Relaxed point defects in Mg4HfN4 (P-1)

Each is one defect in a periodic cell, named by the atoms that it adds and removes. Nearby atoms may have rearranged, and its site needn't be the most stable one. Unless it was free, the lattice is the bulk crystal's, which may come from another functional.

One N vacancy (Hf8Mg32N31, net moment 1 μB), relaxed in r2SCAN:
71
Lattice="-9.0743 5.0917 -0.1339 6.5784 2.6798 -7.8142 6.5141 2.7054 -23.5802" pbc="T T T"
N 8.023 6.569 -29.062
N 5.103 8.337 -27.564
N 11.015 4.908 -27.476
Mg 8.948 5.27 -27.493
N 8.067 6.666 -25.984
Mg 6.337 5.408 -25.865
Hf 4.213 7.738 -25.828
N 7.129 4.027 -24.517
N 5.262 6.6 -24.44
Mg 1.588 7.657 -24.313
Mg 3.385 5.312 -24.225
Mg 8.908 5.407 -24.149
Mg -1.134 7.977 -23.052
Mg 6.188 5.204 -23.044
N 0.773 9.115 -22.891
N 4.257 3.968 -22.766
N 2.398 6.515 -22.731
Hf 1.823 8.007 -21.464
Hf 5.32 2.843 -21.395
Mg 3.16 5.13 -21.377
N 7.043 3.935 -21.193
Mg 0.584 5.296 -19.73
Mg 6.177 5.35 -19.663
N 4.106 5.714 -19.67
N 0.937 7.402 -19.727
Mg -1.123 7.748 -19.749
N 7.116 4.073 -18.106
Mg 5.387 2.832 -17.966
Hf 3.206 5.091 -17.953
Mg 1.882 7.963 -18.018
N -2.918 6.536 -16.749
N 2.615 6.564 -16.683
N 4.27 3.984 -16.553
Mg 0.58 5.045 -16.439
Mg 6.181 5.129 -16.379
Mg -1.159 7.883 -16.367
Mg -2.127 5.359 -15.161
Mg 5.183 2.603 -15.15
Mg 3.455 5.423 -15.097
N -0.233 6.485 -14.969
N 1.373 3.883 -14.862
N 6.964 3.962 -14.774
Hf 0.832 5.36 -13.574
Mg -1.345 7.653 -13.565
Mg 2.157 2.503 -13.526
N -3.038 6.406 -13.424
Mg -2.12 5.104 -11.86
N -0.05 4.748 -11.842
Mg 3.442 5.266 -11.776
Mg 5.194 2.719 -11.725
N -2.97 6.489 -10.341
Mg 0.867 5.346 -10.136
Hf -1.275 7.612 -10.13
Hf 2.253 2.486 -10.018
N 1.58 3.902 -8.795
N -0.232 6.5 -8.716
N 3.206 1.334 -8.636
Mg 5.126 2.561 -8.533
Mg -2.183 5.276 -8.506
Mg -4.897 5.055 -7.391
Mg 0.68 5.119 -7.32
Mg 2.434 2.799 -7.172
N -1.246 3.887 -7.112
N -3.137 6.439 -7.047
Hf -0.204 2.759 -5.71
Mg -2.354 5.056 -5.697
N -4.051 3.81 -5.552
N -1.127 2.109 -4.016
Mg -4.936 5.224 -4.033
N -6.999 5.579 -4.048
N -4.022 3.933 -2.462
